Relaxed surfaces of Fe4Al2Co (R-3m)

Miller indices refer to the conventional cell with roughly a = 4.1 Å, c = 34.9 Å. A slab's termination, or an adsorbate's site, needn't be the most stable one. Unless it was free, the lattice is the bulk crystal's, which may come from another functional.

A (0001) slab (8 Al, 4 Co and 16 Fe atoms, net moment 45.7 μB), relaxed in r2SCAN:
28
Lattice="4.0836 0 0 0 7.0729 0 0 0 25.7417" pbc="T T F"
Fe 0 7.044 7.381
Al 2.042 1.433 7.868
Al 0 4.543 7.936
Co 2.042 6.026 8.58
Co 0 2.268 8.736
Fe 2.042 3.56 9.453
Fe 0 7.053 9.687
Fe 2.042 1.198 10.399
Fe 0 4.688 10.398
Al 0 2.345 11.144
Al 2.042 5.896 11.127
Fe 2.042 3.543 12.02
Fe 0 7.06 12.1
Fe 2.042 1.179 12.871
Fe 0 4.715 12.871
Fe 0 2.371 13.642
Fe 2.042 5.888 13.722
Al 0 0.013 14.598
Al 2.042 3.535 14.615
Fe 2.042 1.159 15.342
Fe 0 4.743 15.344
Fe 0 2.378 16.055
Fe 2.042 5.871 16.289
Co 0 0.09 17.006
Co 2.042 3.404 17.162
Al 0 4.887 17.806
Al 2.042 0.925 17.873
Fe 0 2.386 18.361

A (0001) slab (4 Al, 2 Co and 8 Fe atoms, net moment 22.2 μB), relaxed in r2SCAN with the first 6 atoms held:
14
Lattice="4.0836 0 0 -2.0418 3.5365 0 0 0 24.859" pbc="T T F"
Fe 2.042 1.179 10.42
Al 0 2.358 11.14
Fe 0 0 12.039
Fe 2.042 1.179 12.871
Fe 0 2.358 13.703
Al 0 0 14.602
Fe 0 0 7.224
Al 2.042 1.179 7.985
Co 0 2.358 8.541
Fe 0 0 9.577
Fe 2.042 1.179 15.302
Fe 0 2.358 16.388
Co 0 0 16.94
Al 2.042 1.179 17.743

A (0 1 -1 14) slab (24 Al, 12 Co and 48 Fe atoms, net moment 136.8 μB), relaxed in r2SCAN:
84
Lattice="4.0836 0 0 0 20.1734 0 0 0 24.4301" pbc="T T F"
Al 0 5.759 7.04
Fe 2.042 12.959 7.029
Al 0 17.132 7.02
Fe 2.042 4.258 7.13
Fe 2.042 7.266 7.079
Fe 2.042 10.027 7.09
Al 0 11.555 7.088
Fe 2.042 18.623 7.068
Al 0 20.101 7.137
Co 2.042 1.32 7.201
Fe 0 2.682 7.286
Fe 0 8.635 7.254
Fe 0 14.387 7.282
Co 2.042 15.796 7.361
Fe 0 4.259 9.099
Fe 2.042 5.738 9.112
Fe 0 10.066 9.112
Fe 2.042 11.511 9.138
Fe 0 1.327 9.22
Al 2.042 2.742 9.168
Fe 0 7.194 9.151
Al 2.042 8.673 9.222
Co 0 12.919 9.181
Al 2.042 14.274 9.225
Fe 0 15.792 9.192
Co 0 18.615 9.164
Fe 2.042 20.04 9.163
Al 2.042 17.284 9.266
Fe 2.042 4.291 11.146
Fe 2.042 7.135 11.132
Fe 2.042 1.322 11.226
Fe 0 2.825 11.169
Al 0 5.75 11.185
Fe 0 8.625 11.192
Co 2.042 10.057 11.202
Al 0 11.425 11.169
Fe 2.042 12.865 11.209
Co 2.042 15.748 11.217
Fe 0 17.203 11.238
Al 0 20.02 11.185
Al 0 14.335 11.284
Fe 2.042 18.662 11.278
Al 2.042 8.575 13.146
Fe 0 1.415 13.205
Al 2.042 2.889 13.245
Fe 0 4.248 13.152
Fe 2.042 5.707 13.192
Co 0 7.162 13.213
Fe 0 10.045 13.222
Co 0 12.852 13.228
Fe 2.042 14.284 13.238
Al 2.042 17.16 13.245
Al 2.042 11.485 13.261
Fe 0 15.774 13.298
Fe 0 18.619 13.284
Fe 2.042 20.085 13.261
Fe 2.042 1.409 15.21
Al 0 5.626 15.164
Fe 2.042 7.118 15.238
Al 0 8.636 15.205
Co 2.042 9.99 15.249
Al 0 14.236 15.208
Fe 0 2.87 15.267
Co 2.042 4.294 15.266
Fe 0 11.399 15.292
Fe 2.042 12.844 15.318
Fe 2.042 15.716 15.279
Fe 0 17.172 15.318
Fe 2.042 18.65 15.331
Al 0 20.168 15.262
Fe 2.042 0.054 17.144
Co 0 7.114 17.069
Fe 2.042 8.522 17.148
Co 0 1.416 17.229
Fe 2.042 14.274 17.177
Al 2.042 2.808 17.293
Al 2.042 11.354 17.342
Fe 0 12.882 17.34
Fe 0 18.651 17.3
Fe 0 4.287 17.362
Al 2.042 5.778 17.41
Fe 0 9.951 17.401
Fe 0 15.643 17.351
Al 2.042 17.15 17.39

A (11-20) slab (24 Al, 12 Co and 48 Fe atoms, net moment 136.6 μB), relaxed in r2SCAN:
84
Lattice="7.0729 0 0 2.3576 11.6017 0 0 0 24.3489" pbc="T T F"
Al 2.384 1.735 6.978
Fe 7.021 2.434 7.007
Al 7.083 4.933 6.965
Fe 4.715 5.801 7.002
Al 2.348 6.668 6.965
Fe 2.41 9.168 7.007
Al 7.046 9.866 6.978
Fe 4.768 0.823 7.061
Fe 4.662 10.779 7.061
Fe 0 0 7.201
Fe 4.691 3.323 7.231
Co 2.37 4.188 7.233
Co 7.06 7.414 7.233
Fe 4.739 8.279 7.231
Fe 1.179 5.801 9.045
Fe 3.536 0 9.102
Fe 1.19 0.848 9.09
Al 5.887 1.704 9.148
Fe 3.512 2.47 9.113
Fe 1.144 3.322 9.132
Co 5.906 4.169 9.118
Co 3.524 7.433 9.118
Fe 8.286 8.28 9.132
Fe 5.919 9.132 9.113
Al 3.543 9.898 9.148
Fe 8.241 10.754 9.09
Al 3.564 4.966 9.16
Al 5.866 6.635 9.16
Fe 0 0 11.137
Al 2.33 1.726 11.139
Al 7.083 4.931 11.148
Al 2.348 6.671 11.148
Al 7.1 9.876 11.139
Fe 4.69 0.833 11.164
Fe 7.055 2.455 11.172
Fe 4.705 3.34 11.162
Co 2.354 4.182 11.161
Fe 4.715 5.801 11.188
Co 7.077 7.42 11.161
Fe 4.726 8.262 11.162
Fe 2.376 9.146 11.172
Fe 4.741 10.768 11.164
Fe 3.536 0 13.212
Fe 1.153 0.833 13.185
Al 5.867 1.726 13.21
Fe 3.518 2.455 13.177
Fe 1.168 3.34 13.187
Co 5.89 4.182 13.188
Al 3.547 4.931 13.201
Fe 1.179 5.801 13.161
Al 5.884 6.671 13.201
Co 3.54 7.42 13.188
Fe 8.262 8.262 13.187
Fe 5.913 9.146 13.177
Al 3.564 9.876 13.21
Fe 8.277 10.768 13.185
Fe 0 0 15.247
Al 2.351 1.704 15.201
Fe 7.048 2.47 15.236
Fe 4.681 3.322 15.217
Co 2.37 4.169 15.23
Al 7.101 4.966 15.189
Al 2.33 6.635 15.189
Co 7.061 7.433 15.23
Fe 4.75 8.28 15.217
Fe 2.382 9.132 15.236
Al 7.08 9.898 15.201
Fe 4.726 0.848 15.259
Fe 4.715 5.801 15.304
Fe 4.704 10.754 15.259
Fe 3.536 0 17.148
Fe 1.155 3.323 17.118
Co 5.907 4.188 17.115
Co 3.524 7.414 17.115
Fe 8.276 8.279 17.118
Fe 1.232 0.823 17.288
Fe 3.484 2.434 17.342
Fe 1.179 5.801 17.347
Fe 5.946 9.168 17.342
Fe 8.199 10.779 17.288
Al 5.921 1.735 17.37
Al 3.546 4.933 17.384
Al 5.884 6.668 17.384
Al 3.51 9.866 17.37

A (10-11) slab (24 Al, 12 Co and 48 Fe atoms, net moment 138.5 μB), relaxed in r2SCAN:
84
Lattice="4.0836 0 0 0 23.323 0 0 0 24.6951" pbc="T T F"
Fe 0 19.689 7.22
Fe 2.042 0.761 7.43
Fe 2.042 3.175 7.39
Fe 0 15.003 7.608
Fe 0 12.555 7.678
Al 0 9.978 7.81
Al 2.042 21.5 7.849
Al 0 4.835 8.179
Co 0 7.517 8.272
Fe 0 2.327 8.375
Al 2.042 16.667 8.357
Co 2.042 19.142 8.353
Fe 2.042 14.112 8.563
Fe 0 23.244 8.79
Fe 2.042 11.621 8.875
Fe 2.042 9.072 8.955
Al 2.042 6.568 9.087
Fe 0 20.846 9.236
Al 0 18.342 9.434
Co 2.042 4.16 9.464
Al 2.042 1.74 9.74
Co 0 15.931 9.734
Al 0 13.516 9.941
Fe 0 10.991 10.074
Fe 2.042 22.553 10.118
Fe 0 6.078 10.34
Fe 0 8.545 10.35
Fe 2.042 20.127 10.562
Fe 0 3.539 10.723
Fe 2.042 17.66 10.715
Fe 2.042 15.208 10.947
Fe 0 1.037 10.992
Fe 2.042 12.726 11.127
Al 2.042 10.185 11.283
Co 2.042 7.742 11.5
Al 0 21.863 11.485
Al 2.042 5.274 11.662
Co 0 19.4 11.746
Fe 2.042 2.797 11.949
Al 0 16.942 12.016
Fe 0 14.467 12.155
Fe 2.042 0.357 12.348
Fe 0 12.019 12.348
Fe 0 9.571 12.54
Al 0 7.096 12.679
Fe 2.042 21.241 12.746
Co 0 4.638 12.949
Al 2.042 18.764 13.033
Al 0 2.175 13.21
Co 2.042 16.296 13.195
Al 2.042 13.853 13.413
Fe 2.042 11.312 13.569
Fe 2.042 8.83 13.748
Fe 0 23 13.703
Fe 2.042 6.378 13.98
Fe 0 20.499 13.972
Fe 2.042 3.911 14.133
Fe 0 15.493 14.345
Fe 0 17.96 14.355
Fe 2.042 1.485 14.577
Fe 0 13.047 14.621
Al 0 10.522 14.755
Co 0 8.107 14.961
Al 2.042 22.298 14.955
Co 2.042 19.878 15.231
Al 0 5.695 15.261
Fe 0 3.192 15.459
Al 2.042 17.47 15.608
Fe 2.042 14.966 15.74
Fe 2.042 12.417 15.82
Fe 0 0.794 15.905
Fe 2.042 9.926 16.132
Co 2.042 4.896 16.342
Al 2.042 7.371 16.339
Fe 0 21.711 16.32
Co 0 16.521 16.423
Al 0 19.203 16.516
Al 2.042 2.538 16.847
Al 0 14.06 16.886
Fe 0 11.483 17.017
Fe 0 9.035 17.088
Fe 2.042 20.863 17.305
Fe 2.042 23.277 17.266
Fe 0 4.349 17.475

A (0 1 -1 11) slab (20 Al, 10 Co and 40 Fe atoms, net moment 114.1 μB), relaxed in r2SCAN with the first 26 atoms held:
70
Lattice="4.0836 0 0 2.0418 17.3996 0 0 0 25.6808" pbc="T T F"
Al 2.042 2.529 10.761
Fe 4.084 1.062 10.889
Al 4.084 16.994 11.017
Co 2.042 15.638 11.269
Fe 4.084 14.177 11.405
Fe 2.042 12.714 11.537
Al 4.084 11.355 11.786
Fe 2.042 9.877 11.902
Fe 4.084 8.444 12.068
Fe 2.042 7.01 12.234
Al 4.084 5.532 12.35
Fe 2.042 4.173 12.599
Fe 4.084 2.71 12.731
Co 2.042 1.249 12.867
Al 2.042 17.293 13.119
Fe 4.084 15.826 13.247
Al 2.042 14.358 13.375
Co 4.084 13.002 13.627
Fe 2.042 11.542 13.763
Fe 4.084 10.078 13.895
Al 2.042 8.719 14.144
Fe 4.084 7.241 14.26
Fe 2.042 5.808 14.426
Fe 4.084 4.375 14.592
Al 2.042 2.897 14.708
Fe 4.084 1.538 14.957
Fe 2.042 15.076 7.152
Al 4.084 16.705 7.204
Fe 2.042 12.368 7.512
Fe 4.084 13.747 7.523
Al 4.084 10.868 7.616
Fe 2.042 9.409 7.818
Fe 4.084 7.909 8.188
Al 4.084 5.132 8.335
Co 2.042 6.528 8.253
Al 4.084 2.118 8.546
Fe 2.042 3.636 8.453
Co 2.042 0.891 8.987
Fe 2.042 16.832 8.997
Fe 4.084 15.367 9.222
Al 2.042 14.009 9.46
Fe 4.084 12.516 9.565
Fe 2.042 11.074 9.691
Fe 4.084 9.654 9.862
Al 2.042 8.176 10.038
Fe 4.084 6.773 10.243
Fe 2.042 5.315 10.365
Co 4.084 3.881 10.516
Fe 2.042 0.091 15.12
Co 2.042 16.061 15.261
Al 4.084 14.702 15.415
Fe 2.042 13.193 15.628
Al 4.084 11.7 15.718
Co 2.042 10.377 15.981
Fe 4.084 8.946 16.109
Fe 2.042 7.487 16.259
Al 4.084 6.057 16.422
Fe 4.084 3.13 16.665
Fe 2.042 4.502 16.907
Fe 2.042 1.807 17.03
Al 4.084 0.307 17.147
Fe 2.042 14.841 17.332
Co 4.084 13.408 17.441
Fe 4.084 16.321 17.382
Al 2.042 12.104 17.926
Fe 4.084 10.615 18.035
Co 4.084 7.744 18.182
Al 2.042 9.135 18.177
Fe 2.042 6.467 18.358
Fe 4.084 4.715 18.483

A (11-23) slab (24 Al, 12 Co and 48 Fe atoms, net moment 137.3 μB), relaxed in r2SCAN with the first 32 atoms held:
84
Lattice="7.0729 0 0 -1.1788 11.78 0 0 0 26.0611" pbc="T T F"
Al 3.536 9.367 10.792
Fe 1.179 10.253 10.948
Fe 5.894 11.072 11.092
Fe 4.715 0.111 11.236
Al 2.358 0.997 11.392
Fe 0 1.706 11.517
Fe 4.715 2.571 11.669
Co 2.358 3.43 11.82
Al 0 4.136 11.944
Fe 4.715 5.005 12.097
Al 2.358 5.875 12.25
Co 0 6.58 12.374
Fe 4.715 7.44 12.526
Fe 2.358 8.304 12.678
Al 0 9.013 12.803
Fe 4.715 9.899 12.958
Fe 2.358 10.718 13.103
Fe 0 11.537 13.247
Al 5.894 0.643 13.403
Fe 3.536 1.352 13.528
Fe 1.179 2.217 13.68
Co 5.894 3.076 13.831
Al 3.536 3.782 13.955
Fe 1.179 4.651 14.108
Al 5.894 5.521 14.261
Co 3.536 6.226 14.385
Fe 1.179 7.086 14.537
Fe 5.894 7.95 14.689
Al 3.536 8.659 14.813
Fe 1.179 9.545 14.969
Fe 5.894 10.364 15.114
Fe 3.536 11.184 15.258
Fe 0.09 0.051 7.248
Fe 4.865 0.699 7.223
Al 2.421 1.622 7.357
Fe 0.042 2.401 7.468
Fe 4.742 3.159 7.78
Al 0.07 4.871 7.791
Co 2.42 4.044 7.928
Fe 4.747 5.635 7.965
Al 2.405 6.563 8.112
Co 0.052 7.273 8.505
Fe 2.419 9.051 8.544
Fe 4.76 8.067 8.618
Al -0.05 9.746 8.702
Fe 4.59 10.572 8.819
Fe 2.331 11.455 9.126
Fe 1.193 0.456 9.253
Al 5.911 1.306 9.42
Fe 3.54 2.078 9.524
Fe 1.174 2.912 9.673
Co 5.924 3.748 9.788
Al 3.574 4.524 9.955
Fe 1.191 5.373 10.023
Al 5.889 6.173 10.236
Co 3.541 6.947 10.367
Fe 1.225 7.804 10.523
Fe 5.917 8.629 10.653
Al 2.333 0.262 15.419
Fe -0.036 1.025 15.546
Fe 4.658 1.863 15.691
Co 2.337 2.682 15.824
Al -0.001 3.489 15.938
Fe 4.712 4.286 16.221
Al 2.305 5.128 16.224
Co -0.04 5.92 16.404
Fe 4.697 6.783 16.532
Fe 2.335 7.581 16.653
Al -0.008 8.337 16.713
Fe 4.751 9.266 17.12
Fe 2.324 10.001 17.088
Fe -0.014 10.833 17.356
Al 5.867 0.021 17.51
Fe 1.087 1.603 17.572
Fe 3.412 0.616 17.676
Co 5.791 2.521 17.716
Al 3.404 3.118 18.077
Fe 1.074 4.055 18.223
Co 3.424 5.655 18.284
Al 5.816 4.984 18.44
Fe 1.083 6.542 18.425
Fe 5.76 7.516 18.655
Al 3.276 8.066 18.841
Fe 0.83 9.022 18.903

A (10-17) slab (16 Al, 8 Co and 32 Fe atoms, net moment 92.8 μB), relaxed in r2SCAN with the first 28 atoms held:
56
Lattice="4.0836 0 0 -2.0418 14.237 0 0 0 24.3031" pbc="T T F"
Fe 0 1.944 9.987
Fe 2.042 3.983 9.984
Fe 0 5.986 10.006
Co 2.042 8.095 9.952
Fe 0 10.082 9.986
Co 2.042 12.068 10.019
Fe 0 14.178 9.965
Fe 0 3.988 11.426
Al 2.042 6.082 11.384
Fe 0 8.068 11.418
Al 0 12.168 11.395
Fe 2.042 14.146 11.435
Al 2.042 1.894 11.469
Al 2.042 10.046 11.458
Fe 0 1.991 12.847
Co 0 10.145 12.834
Fe 2.042 3.994 12.869
Fe 0 6.033 12.866
Fe 2.042 8.036 12.888
Fe 2.042 12.132 12.867
Co 0 14.118 12.901
Fe 2.042 1.959 14.317
Fe 2.042 6.038 14.308
Al 0 8.132 14.266
Fe 2.042 10.117 14.3
Al 0 12.096 14.34
Al 2.042 14.217 14.277
Al 0 3.944 14.351
Fe 2.042 7.661 6.928
Fe 0 1.838 7.047
Fe 2.042 4.15 7.016
Fe 2.042 12.073 7.02
Co 0 5.967 7.12
Co 0 10.455 7.124
Fe 0 14.164 7.065
Fe 2.042 1.963 8.522
Al 0 3.972 8.536
Al 0 8.031 8.51
Al 2.042 10.022 8.46
Fe 2.042 6.003 8.601
Fe 0 12.182 8.635
Al 2.042 14.059 8.61
Fe 2.042 8.083 15.747
Co 0 1.968 15.786
Fe 2.042 4.01 15.772
Fe 0 6.054 15.752
Fe 0 10.079 15.791
Co 2.042 12.129 15.766
Fe 0 14.145 15.798
Fe 0 12.137 17.033
Al 2.042 1.972 17.075
Fe 0 4.016 17.055
Al 2.042 6.039 17.132
Fe 0 8.07 17.057
Al 2.042 10.131 17.125
Al 2.042 14.143 17.095

A (01-18) slab (16 Al, 8 Co and 32 Fe atoms, net moment 91.1 μB), relaxed in r2SCAN:
56
Lattice="4.0836 0 0 0 14.9511 0 0 0 25.465" pbc="T T F"
Fe 0 10.269 7.227
Fe 2.042 8.551 7.613
Al 0 0.011 7.998
Co 0 7.324 8.006
Fe 2.042 13.357 8.116
Al 2.042 5.943 8.191
Fe 0 4.505 8.615
Fe 2.042 10.722 8.714
Al 2.042 3.021 8.814
Fe 0 12.167 8.756
Co 0 1.895 9.517
Al 0 9.278 9.499
Fe 2.042 0.416 9.678
Fe 2.042 7.872 9.84
Fe 0 6.463 10.236
Fe 0 14.025 10.226
Co 2.042 5.042 10.54
Al 2.042 12.645 10.554
Fe 0 11.275 11.007
Al 0 3.77 11.066
Fe 2.042 2.292 11.235
Fe 2.042 9.854 11.329
Al 0 0.94 11.793
Fe 0 8.412 11.824
Al 2.042 6.95 12.107
Co 2.042 14.571 12.118
Fe 0 5.669 12.608
Fe 0 13.205 12.564
Fe 2.042 4.217 12.901
Fe 2.042 11.753 12.857
Co 0 2.851 13.347
Al 0 10.472 13.358
Fe 2.042 9.01 13.641
Al 2.042 1.531 13.672
Fe 0 7.568 14.136
Fe 0 0.179 14.23
Al 2.042 13.652 14.399
Fe 2.042 6.147 14.458
Al 0 4.777 14.911
Co 0 12.38 14.925
Fe 2.042 3.397 15.239
Fe 2.042 10.959 15.229
Fe 0 9.55 15.625
Fe 0 2.054 15.787
Co 2.042 0.576 15.948
Al 2.042 8.144 15.966
Fe 2.042 5.255 16.709
Al 0 14.401 16.651
Fe 0 6.7 16.751
Fe 2.042 12.917 16.85
Fe 0 4.065 17.349
Al 0 11.479 17.274
Al 2.042 2.46 17.467
Co 2.042 10.098 17.459
Fe 0 8.87 17.852
Fe 2.042 7.153 18.238
